Relaxed structures: Ta3Bi on amorphous HfO2

The learned potential PET-MAD made the oxide and the electrode by melting and quenching. DFT then relaxed the atoms toward forces of 0.1 eV/Å.

A periodic stack of oxide and electrode (Bi14Hf42O84Ta40), relaxed in r2SCAN:
180
Lattice="10.5 0 0 0 10.5 0 0 0 27.4875" pbc="T T T"
O 9.394 0.807 0.233
O 6.524 1.267 0.222
O 3.743 4.106 0.231
Hf 2.241 8.079 0.25
Hf 2.61 2.379 0.437
O 8.019 3.99 0.719
Hf 5.976 3.396 0.816
O 9.438 6.192 0.855
O 3.78 6.88 0.92
Hf 4.982 0.213 1.002
Hf 5.745 7.031 1.248
O 0.733 8.974 1.239
O 1.418 6.436 1.345
O 6.307 9.127 1.252
O 3.445 9.42 1.378
Hf 10.025 4.237 1.565
O 8.852 8.926 1.552
O 1.563 1.148 1.703
O 4.376 2.134 1.696
O 1.57 3.718 1.846
Hf 10.153 0.15 1.963
Hf 3.023 5.283 2.048
O 5.196 5.074 2.27
Hf 10.239 7.427 2.271
O 7.248 6.732 2.5
O 9.827 2.434 2.554
O 6.613 2.911 2.805
O 5.227 0.196 3.036
O 8.236 0.309 2.977
Hf 7.309 8.938 3.119
O 10.326 5.533 3.264
O 5.126 8.063 3.447
O 1.865 8.232 3.549
Hf 3.572 9.374 3.459
Hf 1.469 2.126 3.561
Hf 4.926 2.169 3.81
O 3.144 3.32 3.783
Hf 6.666 5.089 3.777
O 0.397 0.31 3.92
O 2.985 5.898 3.902
Hf 8.248 2.056 4.028
O 9.028 8.088 4.026
O 3.155 0.825 4.385
O 8.335 4.1 4.364
O 5.301 4.122 4.857
O 0.415 2.977 4.974
O 6.457 1.576 5.056
O 6.795 6.558 5.116
O 6.83 9.295 5.058
Hf 10.196 4.813 5.152
Hf 2.132 7.328 5.328
Hf 3.409 4.501 5.523
O 3.542 8.914 5.545
O 8.845 1.158 5.719
Hf 10.431 10.204 5.826
O 1.5 5.409 5.871
Hf 5.354 7.779 5.856
O 0.465 8.237 5.942
Hf 8.422 7.631 6.078
O 3.959 6.374 6.266
O 3.495 2.671 6.418
O 9.211 5.901 6.436
Hf 7.096 0.154 6.459
Hf 3.362 0.729 6.508
O 1.413 0.456 6.759
O 8.816 9.482 6.887
O 5.199 0.127 7.038
O 6.702 7.993 7.223
Bi 2.484 10.077 9.497
Bi 8.477 3.876 9.621
Bi 9.846 7.236 9.771
Bi 5.035 3.384 9.95
Bi 4.756 7.996 10.182
Bi 8.045 10.184 10.3
Bi 1.772 4.588 10.658
Ta 4.881 0.561 11.275
Ta 2.43 1.84 11.329
Ta 0.345 10.024 11.4
Ta 6.557 5.647 11.516
Ta 7.169 2.195 11.712
Ta 10.037 2.425 11.789
Ta 1.047 7.015 12.135
Ta 9.316 5.085 12.177
Ta 8.772 7.912 12.401
Ta 6.335 8.957 12.445
Ta 2.896 9.244 12.573
Ta 4.139 6.394 12.674
Ta 4.864 3.594 12.95
Ta 8.827 0.482 13.412
Ta 1.103 1.212 13.666
Ta 1.864 4.25 13.698
Ta 3.743 1.197 13.845
Ta 7.446 3.496 13.977
Ta 0.274 8.99 14.02
Ta 6.869 6.362 14.059
Ta 6.238 0.758 14.166
Ta 9.905 6.238 14.62
Ta 2.267 7.075 14.607
Ta 4.904 8.376 14.71
Ta 9.986 3.266 15.048
Ta 8.043 8.926 15.192
Ta 4.422 5.346 15.351
Ta 2.549 9.857 15.498
Ta 4.975 2.621 16.04
Ta 10.352 0.371 16.139
Ta 2.059 2.369 16.063
Ta 7.812 1.394 16.227
Ta 1.415 5.155 16.523
Ta 7.149 4.317 16.598
Ta 0.439 8.02 16.649
Ta 5.5 10.152 16.75
Ta 6.534 7.124 16.786
Ta 3.519 7.559 17.008
Ta 9.109 6.038 17.508
Bi 10 2.901 18.031
Bi 8.363 9.449 18.139
Ta 5.076 5.297 18.279
Bi 1.907 10.087 18.355
Bi 2.983 3.226 18.605
Bi 6.334 2.211 18.7
Bi 1.659 6.593 19.103
Bi 5.203 8.371 19.178
O 8.951 6.114 19.413
O 5.853 5.183 20.227
Hf 7.5 6.524 20.691
O 2.154 0.962 21.017
O 7.402 8.374 21.201
Hf 0.964 2.454 21.402
O 5.11 10.379 21.528
O 1.543 4.408 21.564
O 9.649 2.137 21.895
O 4.056 2.96 21.965
Hf 5.682 4.177 22.005
O 9.234 5.993 22.159
Hf 0.746 6.301 22.245
Hf 3.654 0.907 22.292
O 6.761 5.844 22.514
Hf 6.589 9.526 22.569
O 7.335 3.408 22.771
O 8.604 10.276 22.823
O 2.684 6.433 23.047
O 1.829 2.301 23.287
Hf 2.709 4.146 23.298
Hf 8.378 1.726 23.372
O 0.521 7.966 23.434
O 2.655 9.881 23.439
O 6.454 0.963 23.558
Hf 8.288 5.081 23.715
O 5.034 8.542 23.693
O 4.683 4.601 23.762
O 0.665 4.989 23.806
O 7.708 8.245 23.997
Hf 9.603 9.172 24.189
Hf 3.006 8.02 24.263
O 4.064 1.344 24.386
O 9.133 3.219 24.645
O 0.092 0.477 24.755
Hf 2.352 0.577 25.126
O 6.832 5.695 25.124
Hf 6.201 7.774 25.185
O 2.658 4.382 25.359
O 9.322 5.848 25.412
O 8.04 1.027 25.522
Hf 5.822 1.213 25.504
O 4.354 6.913 25.571
Hf 0.786 5.274 25.749
Hf 4.646 4.878 25.794
O 1.667 6.976 26.036
O 2.584 9.27 25.987
Hf 9.86 1.919 26.076
O 5.763 3.155 26.145
O 9.2 8.951 26.109
O 6.078 9.701 26.107
O 1.421 1.899 26.387
O 3.839 1.03 26.893
Hf 8.031 5.695 26.96
O 10.484 3.873 27.085
O 7.119 7.52 27.11
Hf 7.913 9.806 27.255
O 5.99 5.362 27.457

A periodic stack of oxide and electrode (Bi14Hf42O84Ta40), relaxed in r2SCAN:
180
Lattice="10.5 0 0 0 10.5 0 0 0 26.327" pbc="T T T"
O 0.298 9.109 0.025
Hf 0.357 3.888 0.105
O 4.879 3.805 0.275
O 7.127 5.569 0.338
O 8.882 7.497 0.543
Hf 0.723 0.458 0.607
O 9.006 0.563 0.628
O 2.545 7.328 0.632
Hf 3.863 5.592 0.727
O 6.942 9.329 0.674
Hf 7.428 3.74 1.061
Hf 0.438 7.291 1.099
Hf 6.939 7.416 1.159
O 4.933 1.243 1.353
Hf 3.341 2.689 1.365
O 1.341 3.081 1.833
O 9.342 3.518 1.756
O 5.012 7.066 1.893
Hf 3.674 8.787 1.909
O 1.978 9.781 1.912
O 3.645 4.501 2.421
O 0.255 0.777 2.545
O 0.351 5.837 2.537
O 7.079 2.305 2.558
Hf 8.759 1.019 2.66
O 10.142 8.376 2.662
O 6.674 4.805 2.856
O 7.611 7.342 3.038
O 7.256 10.364 3.249
O 4.541 9.891 3.281
Hf 5.502 1.197 3.362
O 3.604 2.122 3.37
Hf 0.271 3.807 3.501
O 2.843 7.957 3.603
Hf 0.851 9.618 3.71
Hf 9.462 6.938 4.045
O 9.107 2.464 4.106
Hf 5.973 6.445 4.1
O 9.316 4.948 4.412
Hf 3.662 3.834 4.529
Hf 7.518 3.846 4.471
O 1.819 4.726 4.587
O 9.543 10.438 4.552
O 4.21 5.73 4.765
O 5.633 2.826 4.886
O 0.614 7.75 4.939
O 2.277 10.347 4.94
O 5.815 8.238 5.041
O 0.831 2.361 5.09
Hf 2.327 6.735 5.057
Hf 7.514 9.455 5.055
O 5.731 0.314 5.279
Hf 4.085 9.375 5.323
O 6.89 5.441 5.421
O 8.538 7.882 5.481
Hf 9.493 1.555 5.964
Hf 2.157 1.393 6.288
O 7.827 2.813 6.313
O 3.261 7.878 6.306
O 7.867 0.341 6.479
O 3.319 3.087 6.482
Hf 6.234 1.673 6.735
O 3.941 0.264 6.877
O 0.428 0.73 7.146
Bi 10.431 4.346 8.133
Ta 3.152 3.079 8.704
Ta 3.796 0.449 8.864
Bi 6.777 4.691 9.039
Ta 1.041 1.087 9.082
Bi 10.064 8.2 9.117
Bi 7.497 0.129 9.287
Bi 4.169 6.999 9.416
Ta 1.558 6.155 9.949
Ta 5.472 2.294 10.142
Ta 8.795 2.55 10.157
Ta 2.138 9.304 10.469
Ta 9.163 5.634 10.642
Ta 0.976 3.42 10.681
Ta 2.964 1.41 11.282
Ta 3.631 4.483 11.283
Ta 7.974 8.639 11.434
Bi 5.073 9.628 11.536
Ta 6.119 6.527 11.623
Ta 10.494 0.687 11.663
Ta 6.862 3.971 11.951
Ta 0.217 8.1 11.98
Ta 7.276 0.978 12.258
Ta 3.151 7.582 12.473
Ta 1.058 5.455 12.587
Ta 9.373 3.311 12.685
Ta 1.784 2.887 13.219
Ta 8.779 6.473 13.182
Bi 4.818 2.748 13.475
Ta 1.76 10.056 13.593
Ta 9.058 9.56 13.83
Ta 4.263 5.72 13.876
Ta 6.292 7.958 14.003
Ta 5.12 0.011 14.489
Ta 6.98 4.826 14.607
Ta 0.925 7.285 14.576
Ta 7.59 2.011 14.822
Ta 9.935 4.613 15.048
Bi 10.458 1.531 15.098
Ta 3.424 8.595 15.255
Ta 3.044 1.603 15.455
Ta 8.507 7.156 15.824
Bi 2.345 4.75 15.856
Bi 7.204 9.727 16.351
Ta 5.617 2.918 16.495
Bi 5.603 6.417 16.703
Bi 0.146 8.907 16.704
Ta 8.046 4.737 17.156
Ta 0.018 6.047 17.419
Ta 0.357 3.32 17.495
Bi 4.246 10.485 17.583
Ta 1.385 0.739 17.669
Bi 8.018 2.036 18.039
Ta 3.153 2.806 18.233
O 0.661 6.742 19.34
O 0.777 0.135 19.475
O 3.283 4.653 19.469
Hf 1.347 4.851 19.853
O 8.677 8.346 20.024
O 3.652 2.089 20.1
Hf 0.251 8.697 20.136
O 0.808 2.925 20.511
O 4.29 7.425 20.474
Hf 4.732 5.479 20.672
Hf 1.96 1.194 20.808
O 5.852 3.635 20.795
O 7.411 1.227 21.003
O 5.619 9.989 20.963
Hf 5.423 1.606 21.226
Hf 7.8 9.782 21.22
O 9.137 4.648 21.258
O 1.966 9.348 21.303
O 6.618 5.923 21.456
Hf 8.646 6.694 21.453
Hf 3.996 9.012 21.557
O 9.807 9.904 21.734
O 10.461 7.476 21.823
O 1.519 4.961 21.949
O 3.636 0.721 22.219
Hf 7.315 3.967 22.222
Hf 0.092 3.467 22.4
O 7.348 8.171 22.37
O 4.118 5.603 22.506
O 1.244 1.741 22.711
O 6.112 2.357 22.97
O 8.814 2.742 23.148
O 8.3 5.81 23.284
Hf 0.342 8.955 23.317
O 4.562 8.325 23.36
Hf 6.036 6.779 23.465
Hf 2.432 5.221 23.748
O 6.25 4.723 23.895
O 3.39 3.305 24.011
O 1.807 7.173 23.982
Hf 2.701 1.286 24.113
O 0.712 4.174 24.195
O 2.135 9.795 24.227
O 9.531 7.874 24.349
O 9.824 10.477 24.356
O 4.635 1.124 24.738
Hf 5.28 3.137 24.653
O 7.369 0.095 24.756
Hf 8.723 1.733 24.897
Hf 3.24 8.168 24.959
O 4.247 6.332 25.084
O 7 7.476 25.09
Hf 8.66 6.032 25.232
O 8.789 3.924 25.649
Hf 8.693 9.236 25.626
O 0.112 2.039 25.665
O 6.87 2.271 25.927
Hf 5.814 0.278 26.107
O 0.025 5.871 26.069
O 2.468 1.405 26.257
O 2.364 4.53 26.278
O 4.32 9.295 26.324

A periodic stack of oxide and electrode (Bi14Hf42O84Ta40), relaxed in r2SCAN:
180
Lattice="10.5 0 0 0 10.5 0 0 0 26.3419" pbc="T T T"
Hf 3.163 9.1 0.005
Hf 5.561 1.681 0.162
Hf 8.196 9.441 0.169
Hf 5.418 6.629 0.349
O 9.719 8.044 0.39
O 1.871 0.307 0.476
O 4.4 0.002 0.868
O 1.372 5.392 0.92
O 6.693 8.365 1.036
O 7.042 0.514 1.108
O 1.728 7.911 1.12
O 6.901 5.53 1.257
O 9.353 4.812 1.444
O 3.999 5.307 1.429
O 10.268 2.221 1.536
O 2.362 3.01 1.488
O 4.215 7.926 1.501
O 9.236 10.034 1.923
O 4.76 2.234 2.008
Hf 2.784 0.902 2.29
Hf 0.587 3.999 2.263
Hf 10.425 8.415 2.421
Hf 5.808 9.705 2.395
Hf 8.478 1.409 2.458
Hf 2.864 6.73 2.565
O 1.382 9.981 2.845
O 8.875 7.084 3.045
Hf 4.094 3.754 3.079
Hf 7.847 5.219 3.072
O 8.092 3.228 3.325
O 6.846 0.7 3.445
O 2.287 4.779 3.447
O 4.048 10.179 3.414
O 1.13 7.064 3.541
O 5.615 4.897 3.58
O 1.92 1.789 3.931
O 10.152 4.524 4.023
O 6.289 8.853 4.139
O 3.93 7.191 4.221
O 9.323 1.083 4.34
O 9.986 9.051 4.331
Hf 0.792 0.026 4.679
O 7.347 6.043 4.923
O 4.139 2.951 4.962
Hf 8.597 7.67 5.057
Hf 1.055 5.825 5.222
Hf 4.369 9.082 5.224
Hf 7.324 0.218 5.306
Hf 9.484 2.895 5.401
Hf 5.328 5.887 5.417
O 2.24 9.401 5.557
O 5.43 0.288 5.905
O 7.463 2.21 6.043
Hf 2.335 2.934 6.01
O 2.926 5.163 5.96
O 10.036 6.776 5.993
O 0.592 1.549 6.115
O 0.561 4.043 6.209
O 8.075 9.169 6.175
O 5.49 7.694 6.361
Hf 5.317 2.28 6.617
O 5.765 4.368 6.604
O 3.299 1.484 7.153
Ta 2.013 8.561 7.408
Ta 2.884 5.665 7.94
Ta 8.165 2.787 8.034
Ta 0.244 1.324 8.135
Ta 4.503 7.811 8.109
Ta 0.462 3.956 8.37
Bi 8.153 5.705 8.631
Ta 3.133 0.069 8.728
Ta 5.459 4.437 8.71
Bi 8.086 10.308 8.669
Ta 3.22 2.922 8.872
Ta 0.394 6.705 9.087
Ta 5.999 1.959 9.536
Ta 0.172 9.286 9.468
Ta 5.636 9.399 9.921
Ta 9.181 2.016 10.43
Ta 2.35 5.41 10.636
Ta 5.13 6.514 10.621
Ta 2.812 8.335 10.562
Ta 1.485 2.745 10.993
Ta 9.942 4.804 10.975
Ta 7.269 4.201 11.261
Ta 8.006 7.197 11.271
Ta 3.807 0.699 11.359
Ta 0.923 0.149 11.45
Ta 4.378 3.597 11.702
Ta 8.513 9.838 11.657
Ta 0.361 7.463 11.997
Bi 6.682 1.523 12.259
Ta 5.446 8.869 12.489
Ta 9.654 2.61 13.002
Ta 3.417 6.751 13.011
Ta 1.403 4.643 13.119
Ta 6.126 6.018 13.119
Ta 2.632 9.402 13.4
Ta 1.986 1.714 13.594
Ta 8.952 5.341 13.58
Ta 8.077 7.892 14.04
Bi 10.176 10.144 14.094
Ta 4.596 0.939 14.181
Ta 7.012 3.433 14.446
Ta 7.125 10.363 14.527
Bi 3.974 3.952 14.602
Bi 1.02 7.041 14.924
Ta 4.857 8.416 15.079
Bi 0.459 3.417 15.637
Ta 5.973 5.834 15.642
Bi 2.48 10.428 16.195
Bi 8.514 1.653 16.45
Bi 8.882 5.724 16.616
Bi 7.301 8.43 16.921
Bi 5.346 0.429 16.977
Bi 3.66 6.729 17.095
Bi 6.726 3.841 17.599
O 10.492 8.189 19.225
O 2.858 9.465 19.747
Hf 0.909 9.788 19.844
O 3.118 3.993 20.021
O 1.083 1.394 20.101
O 9.534 3.465 20.114
O 4.827 6.992 20.095
O 8.304 6.274 20.17
O 4.4 1.376 20.336
O 6.383 9.181 20.325
O 9.491 0.023 20.424
Hf 3.308 5.808 20.663
O 6.265 4.013 20.81
Hf 4.408 9.846 20.845
O 7.599 1.625 20.915
Hf 2.635 2.356 20.929
Hf 6.572 7.234 20.863
Hf 10.193 7.154 20.86
O 1.458 6.286 20.969
Hf 8.187 4.477 21.123
Hf 9.848 1.921 21.214
Hf 5.8 2.253 21.544
Hf 7.857 10.13 21.502
O 0.821 8.868 21.687
O 8.675 8.184 21.953
O 2.737 0.571 22.179
O 5.847 0.225 22.337
O 1.087 2.94 22.355
O 4.095 5.574 22.433
O 6.994 5.722 22.478
O 9.679 5.707 22.461
O 3.863 8.806 22.51
O 3.94 2.823 22.635
O 8.956 3.224 22.697
O 6.314 8.014 22.739
O 8.78 0.631 22.985
Hf 2.034 9.412 23.193
O 6.423 3.02 23.449
Hf 0.124 4.253 23.643
Hf 5.423 4.819 23.599
Hf 8.085 7.022 23.638
Hf 2.887 1.698 23.995
Hf 5.525 9.397 23.974
O 1.131 0.512 24.222
Hf 8.017 1.931 24.289
O 3.64 10.349 24.596
O 1.533 5.358 24.711
O 7.635 8.669 24.718
O 6.377 0.599 24.921
O 1.76 8.246 24.881
O 6.813 5.891 24.999
O 9.446 6.005 25.009
O 1.554 2.893 25.101
O 9.49 3.28 25.129
O 4.389 5.293 25.307
O 4.719 8.112 25.357
O 4.056 2.611 25.482
O 9.098 0.664 25.667
Hf 0.687 6.849 25.912
Hf 0.404 1.42 26.002
O 7.104 2.992 26.149
Hf 2.821 4.273 26.133
Hf 8.192 4.725 26.186
